Relaxed point defects in CoAl5 (I4/mcm)

Each is one defect in a periodic cell, named by the atoms that it adds and removes. Nearby atoms may have rearranged, and its site needn't be the most stable one. Unless it was free, the lattice is the bulk crystal's, which may come from another functional.

One interstitial Cl atom (Al60ClCo12), relaxed in r2SCAN with the lattice free:
73
Lattice="6.2575 6.2574 0 6.2207 -6.2207 0 -15.5518 15.5518 -14.3788" pbc="T T T"
Al -9.329 9.426 -14.362
Al -12.316 12.413 -14.362
Al -6.305 12.449 -14.362
Al -9.292 15.437 -14.362
Cl -9.292 18.67 -14.362
Al -7.161 10.282 -12.945
Al -4.383 11.138 -12.888
Al -10.266 11.476 -12.907
Al -8.355 13.387 -12.907
Al -1.76 13.761 -12.888
Al -11.46 14.58 -12.945
Al -5.21 14.588 -12.947
Al -7.154 16.532 -12.947
Co -6.189 12.437 -11.953
Co -9.305 15.552 -11.953
Co -3.059 15.567 -11.953
Co -6.174 18.683 -11.953
Al -2.122 11.5 -10.977
Al -4.021 13.399 -10.977
Al -7.155 14.587 -10.961
Al -5.209 16.533 -10.961
Al -4.083 7.203 -10.94
Al -8.318 11.438 -10.94
Al -7.117 8.404 -10.772
Al -5.283 10.238 -10.772
Al -3.056 9.345 -9.552
Al 0.034 12.434 -9.552
Al -6.176 12.465 -9.552
Al -3.087 15.555 -9.552
Al -2.106 5.227 -8.177
Al -4.074 7.194 -8.177
Al -0.931 8.37 -8.175
Al 1.009 10.309 -8.175
Al -2.095 11.473 -8.171
Al -4.048 13.426 -8.171
Al -7.193 8.328 -8.118
Al -5.207 10.314 -8.118
Co 0.031 6.221 -7.172
Co -3.079 9.331 -7.172
Co 3.157 9.347 -7.172
Co 0.047 12.458 -7.172
Al 1.005 2.116 -6.168
Al -0.963 4.084 -6.168
Al -4.083 5.218 -6.227
Al 2.18 5.259 -6.169
Al -2.097 7.203 -6.227
Al 4.119 7.198 -6.169
Al 1.016 8.363 -6.174
Al -0.938 10.316 -6.174
Al 3.155 3.134 -4.792
Al 0.055 6.234 -4.792
Al 6.244 6.224 -4.792
Al 3.144 9.324 -4.792
Al 2.214 -0.927 -3.573
Al 4.048 0.907 -3.573
Al 1.013 2.107 -3.405
Al 7.209 2.169 -3.367
Al -0.972 4.093 -3.405
Al 5.31 4.068 -3.367
Al 2.176 5.256 -3.384
Al 4.122 7.202 -3.384
Co 6.247 0.001 -2.392
Co 3.142 3.106 -2.392
Co 9.377 3.131 -2.392
Co 6.272 6.236 -2.392
Al 4.948 1.807 -1.456
Al 7.571 4.43 -1.456
Al 4.092 -0.971 -1.399
Al 2.17 0.951 -1.399
Al 8.398 0.98 -1.397
Al -0.935 2.144 -1.437
Al 0.976 4.056 -1.437
Al 4.121 5.257 -1.397
